Relaxed structures: P-6m2 ZrTe(10-11) on Fm-3m Pt(111)

4 cells of ZrTe(10-11) on 12 of Pt(111), with [2-1-1-3] along [10-1]; the film is strained by +3.0% and +1.7% in the plane and −1.0% along its normal. The learned potential PET-MAD placed the film on the substrate, for up to three pairs of terminations. DFT then relaxed up to 6 Å on each side of the interface, with the rest of the substrate held and the rest of the film rigid, and the same atoms of each slab alone.

The strained slab of P-6m2 ZrTe(10-11) alone (20 Te and 20 Zr atoms), relaxed in r2SCAN+rVV10:
40
Lattice="-5.5655 0 0 0 -14.4596 0 0 0 24" pbc="T T F"
Te -0.353 -12.07 6.828
Te -4.527 -8.456 6.828
Te -3.136 -4.841 6.828
Te -1.744 -1.226 6.828
Zr -3.091 -11.071 6.992
Zr -1.699 -7.456 6.992
Zr -0.308 -3.841 6.992
Zr -4.482 -0.226 6.992
Zr -2.028 -13.514 9.017
Zr -0.637 -9.899 9.017
Zr -4.811 -6.284 9.017
Zr -3.42 -2.669 9.017
Te -3.443 -10.912 9.701
Te -2.052 -7.297 9.701
Te -0.661 -3.682 9.701
Te -4.835 -0.067 9.701
Zr -4.884 -12.438 11.668
Zr -3.492 -8.823 11.668
Zr -2.101 -5.209 11.668
Zr -0.71 -1.594 11.668
Te -2.102 -13.467 12.093
Te -0.71 -9.852 12.093
Te -4.885 -6.238 12.093
Te -3.493 -2.623 12.093
Zr -2.099 -11.399 14.232
Zr -0.708 -7.784 14.232
Zr -4.882 -4.169 14.232
Zr -3.49 -0.554 14.232
Te -4.902 -12.417 14.553
Te -3.511 -8.802 14.553
Te -2.119 -5.187 14.553
Te -0.728 -1.572 14.553
Zr -1.011 -13.854 16.421
Zr -5.185 -10.239 16.421
Zr -3.794 -6.625 16.421
Zr -2.402 -3.01 16.421
Te -2.236 -11.32 17.188
Te -0.844 -7.705 17.188
Te -5.018 -4.09 17.188
Te -3.627 -0.475 17.188
